Relaxed surfaces of Sr5V3O13 (P-3)

Miller indices refer to the conventional cell with roughly a = 10.1 Å, c = 7.3 Å. A slab's termination, or an adsorbate's site, needn't be the most stable one. Unless it was free, the lattice is the bulk crystal's, which may come from another functional.

A (0001) slab (26 O, 10 Sr and 6 V atoms), relaxed in r2SCAN+U with the first 10 atoms held:
42
Lattice="10.0144 0 0 -5.0072 8.6728 0 0 0 23.0246" pbc="T T F"
O 0 0 9.504
O -0.788 3.185 9.794
O 2.643 6.398 9.794
O -1.855 7.763 9.794
Sr 0 5.782 10.15
Sr 5.007 2.891 10.376
O 6.862 0.91 10.732
O 2.364 2.275 10.732
O 5.796 5.488 10.732
O 0 0 11.021
Sr 0.272 5.895 6.615
O 2.775 6.639 7.078
O -2.428 8.158 7.21
O -0.857 2.344 7.251
O -1.618 5.093 7.931
O 0.299 7.73 8.056
O 1.463 4.497 8.151
V -1.674 3.366 8.33
V 2.888 5.502 8.348
O 4.37 4.723 8.405
V -1.243 8.51 8.364
Sr 7.599 0.132 8.549
O 3.862 1.497 8.572
Sr 1.264 1.989 8.594
O 6.804 2.742 8.577
Sr 6.256 6.481 8.591
Sr -1.247 2.193 11.934
Sr 3.742 6.686 11.93
O -1.798 5.934 11.951
O 1.144 7.178 11.952
Sr -2.589 8.542 11.973
O 0.636 3.955 12.115
V 6.252 0.164 12.161
V 2.117 3.173 12.176
V 6.681 5.306 12.196
O 3.542 4.178 12.376
O 4.711 0.947 12.472
O 6.627 3.579 12.591
O 7.441 0.513 13.312
O 5.86 6.321 13.277
O 2.227 2.037 13.447
Sr 4.736 2.786 13.909

A (0001) slab with H added as an adsorbate (1 H, 26 O, 10 Sr and 6 V atoms, net moment 1 μB), relaxed in r2SCAN+U with the first 16 atoms held:
43
Lattice="10.0144 0 0 -5.0072 8.6728 0 0 0 23.0246" pbc="T T F"
Sr 0.272 5.895 6.615
O 2.775 6.639 7.078
O -2.428 8.158 7.21
O -0.857 2.344 7.251
O -1.618 5.093 7.931
O 0.299 7.73 8.056
O 1.463 4.497 8.151
V -1.674 3.366 8.33
V 2.888 5.502 8.348
O 4.37 4.723 8.405
V -1.243 8.51 8.364
Sr 7.599 0.132 8.549
O 3.862 1.497 8.572
Sr 1.264 1.989 8.594
O 6.804 2.742 8.577
Sr 6.256 6.481 8.591
O 4.987 8.603 9.511
O -0.768 3.254 9.797
O 2.608 6.427 9.755
O -1.837 7.733 9.782
Sr 4.935 2.973 10.209
Sr 0.018 5.771 10.298
O 5.939 5.397 10.737
O 6.953 0.896 10.759
O 2.238 2.33 10.811
O 9.989 0.023 11.021
Sr -1.254 2.198 11.935
Sr 3.831 6.562 11.85
O -1.692 6.046 12.045
Sr -2.639 8.585 11.966
V 6.217 0.184 12.141
O 1.296 7.16 12.103
O 4.64 0.886 12.204
V 6.793 5.357 12.242
O 3.785 4.082 12.34
V 2.246 3.156 12.355
O 0.536 4.057 12.375
O 6.857 3.693 12.751
H 0.385 4.801 12.97
O 5.912 6.425 13.221
O 7.058 0.862 13.448
O 2.401 2.024 13.638
Sr 4.997 2.584 13.864

A (0001) slab with H added as an adsorbate (1 H, 26 O, 10 Sr and 6 V atoms, net moment 1 μB), relaxed in r2SCAN+U with the first 16 atoms held:
43
Lattice="10.0144 0 0 -5.0072 8.6728 0 0 0 23.0246" pbc="T T F"
Sr 0.272 5.895 6.615
O 2.775 6.639 7.078
O -2.428 8.158 7.21
O -0.857 2.344 7.251
O -1.618 5.093 7.931
O 0.299 7.73 8.056
O 1.463 4.497 8.151
V -1.674 3.366 8.33
V 2.888 5.502 8.348
O 4.37 4.723 8.405
V -1.243 8.51 8.364
Sr 7.599 0.132 8.549
O 3.862 1.497 8.572
Sr 1.264 1.989 8.594
O 6.804 2.742 8.577
Sr 6.256 6.481 8.591
O 4.981 8.568 9.512
O -0.764 3.252 9.795
O 2.585 6.424 9.759
O -1.844 7.739 9.779
Sr 4.978 2.937 10.216
Sr 0.05 5.697 10.314
O 5.923 5.423 10.745
O 7.032 0.897 10.772
O 2.332 2.355 10.792
O 0.068 0.125 11.006
Sr 3.893 6.682 11.781
Sr -1.228 2.263 11.994
O -1.672 6.08 12.033
Sr -2.576 8.631 11.952
O 4.643 1.047 12.138
V 6.243 0.277 12.219
O 0.707 4.056 12.243
V 6.804 5.411 12.238
V 2.195 3.232 12.257
O 1.33 7.031 12.268
O 3.644 4.201 12.391
O 6.828 3.754 12.762
H 0.844 6.541 12.943
O 5.936 6.502 13.202
O 2.3 2.069 13.495
O 7.066 0.96 13.561
Sr 4.972 2.654 13.851

A (0001) slab with H added as an adsorbate (1 H, 26 O, 10 Sr and 6 V atoms, net moment 1 μB), relaxed in r2SCAN+U with the first 16 atoms held:
43
Lattice="10.0144 0 0 -5.0072 8.6728 0 0 0 23.0246" pbc="T T F"
Sr 0.272 5.895 6.615
O 2.775 6.639 7.078
O -2.428 8.158 7.21
O -0.857 2.344 7.251
O -1.618 5.093 7.931
O 0.299 7.73 8.056
O 1.463 4.497 8.151
V -1.674 3.366 8.33
V 2.888 5.502 8.348
O 4.37 4.723 8.405
V -1.243 8.51 8.364
Sr 7.599 0.132 8.549
O 3.862 1.497 8.572
Sr 1.264 1.989 8.594
O 6.804 2.742 8.577
Sr 6.256 6.481 8.591
O 4.988 8.609 9.533
O -0.761 3.25 9.789
O 2.61 6.419 9.764
O -1.846 7.733 9.777
Sr 4.922 2.964 10.197
Sr 0.048 5.733 10.422
O 6.855 0.959 10.754
O 2.339 2.242 10.81
O 5.868 5.427 10.759
O 9.928 0.05 11.041
Sr -1.277 2.246 11.917
Sr 3.793 6.592 11.874
Sr -2.668 8.592 11.901
O -1.762 6.107 12.019
O 1.306 7.224 12.106
V 6.187 0.235 12.164
V 6.747 5.399 12.249
O 4.595 0.901 12.317
V 2.157 3.241 12.259
O 0.596 3.925 12.28
O 3.719 4.093 12.418
O 6.844 3.733 12.755
O 5.87 6.454 13.248
O 7.063 0.92 13.451
O 2.321 1.976 13.751
Sr 5.053 2.648 13.867
H 1.765 2.209 14.501

A (0001) slab with H added as an adsorbate (1 H, 26 O, 10 Sr and 6 V atoms, net moment 1 μB), relaxed in r2SCAN+U with the first 16 atoms held:
43
Lattice="10.0144 0 0 -5.0072 8.6728 0 0 0 23.0246" pbc="T T F"
Sr 0.272 5.895 6.615
O 2.775 6.639 7.078
O -2.428 8.158 7.21
O -0.857 2.344 7.251
O -1.618 5.093 7.931
O 0.299 7.73 8.056
O 1.463 4.497 8.151
V -1.674 3.366 8.33
V 2.888 5.502 8.348
O 4.37 4.723 8.405
V -1.243 8.51 8.364
Sr 7.599 0.132 8.549
O 3.862 1.497 8.572
Sr 1.264 1.989 8.594
O 6.804 2.742 8.577
Sr 6.256 6.481 8.591
O 4.983 8.612 9.48
O -0.764 3.254 9.793
O 2.599 6.43 9.752
O -1.836 7.727 9.787
Sr 4.982 3.017 10.212
Sr 0.088 5.748 10.301
O 5.859 5.46 10.736
O 6.945 0.936 10.76
O 2.33 2.357 10.804
O -0.041 0.152 10.977
Sr 3.829 6.688 11.827
Sr -2.688 8.61 11.933
Sr -1.277 2.276 11.964
V 6.195 0.231 12.137
O 1.269 7.214 12.08
O 4.606 0.918 12.208
O -1.546 6.057 12.172
V 2.161 3.218 12.275
O 0.661 4.021 12.26
V 6.691 5.383 12.315
O 3.606 4.187 12.439
O 6.719 3.648 12.69
H -0.937 5.881 12.902
O 5.919 6.649 13.187
O 7.029 0.878 13.463
O 2.277 2.034 13.495
Sr 4.919 2.592 13.854

A (0001) slab with H added as an adsorbate (1 H, 26 O, 10 Sr and 6 V atoms, net moment 1 μB), relaxed in r2SCAN+U with the first 16 atoms held:
43
Lattice="10.0144 0 0 -5.0072 8.6728 0 0 0 23.0246" pbc="T T F"
Sr 0.272 5.895 6.615
O 2.775 6.639 7.078
O -2.428 8.158 7.21
O -0.857 2.344 7.251
O -1.618 5.093 7.931
O 0.299 7.73 8.056
O 1.463 4.497 8.151
V -1.674 3.366 8.33
V 2.888 5.502 8.348
O 4.37 4.723 8.405
V -1.243 8.51 8.364
Sr 7.599 0.132 8.549
O 3.862 1.497 8.572
Sr 1.264 1.989 8.594
O 6.804 2.742 8.577
Sr 6.256 6.481 8.591
O 4.947 8.474 9.502
O -0.767 3.267 9.797
O 2.567 6.406 9.754
O -1.843 7.744 9.775
Sr 4.919 3.072 10.172
Sr 0.087 5.73 10.331
O 2.419 2.545 10.739
O 5.969 5.484 10.732
O 0.338 0.357 10.837
O 7.394 0.58 10.947
Sr 3.975 6.974 11.624
Sr 2.574 0.066 11.927
O 4.802 1.203 11.964
Sr -1.188 2.355 12.014
O -1.632 6.179 12.028
V 2.256 3.365 12.229
V -3.178 5.523 12.23
V 6.294 0.316 12.315
O 0.721 4.111 12.253
O 3.664 4.368 12.362
O 1.464 7.074 12.354
O 6.886 3.871 12.781
H 0.968 6.532 12.98
O 5.971 6.653 13.144
O 2.445 2.163 13.435
O 6.924 1.07 13.709
Sr 4.999 2.778 13.817

A (0001) slab (26 O, 10 Sr and 6 V atoms), relaxed in r2SCAN+U with the first 16 atoms held:
42
Lattice="10.0144 0 0 -5.0072 8.6728 0 0 0 23.0246" pbc="T T F"
Sr 0.272 5.895 6.615
O 2.775 6.639 7.078
O -2.428 8.158 7.21
O -0.857 2.344 7.251
O -1.618 5.093 7.931
O 0.299 7.73 8.056
O 1.463 4.497 8.151
V -1.674 3.366 8.33
V 2.888 5.502 8.348
O 4.37 4.723 8.405
V -1.243 8.51 8.364
Sr 7.599 0.132 8.549
O 3.862 1.497 8.572
Sr 1.264 1.989 8.594
O 6.804 2.742 8.577
Sr 6.256 6.481 8.591
O 4.987 8.609 9.533
O -0.766 3.244 9.794
O 2.61 6.427 9.757
O -1.85 7.742 9.78
Sr 4.961 2.97 10.194
Sr 0.071 5.734 10.414
O 5.829 5.429 10.743
O 6.967 0.964 10.763
O 2.334 2.271 10.806
O -0.024 0.084 11.041
Sr 3.791 6.642 11.857
Sr -1.245 2.28 11.975
O -1.77 6.019 11.999
Sr -2.64 8.556 11.953
V 6.218 0.258 12.139
O 1.303 7.244 12.085
O 4.626 0.936 12.193
O 0.697 3.968 12.231
V 6.714 5.365 12.227
V 2.183 3.156 12.262
O 3.625 4.135 12.388
O 6.739 3.688 12.702
O 5.868 6.439 13.229
O 7.034 0.925 13.469
O 2.308 2.002 13.51
Sr 4.93 2.603 13.859
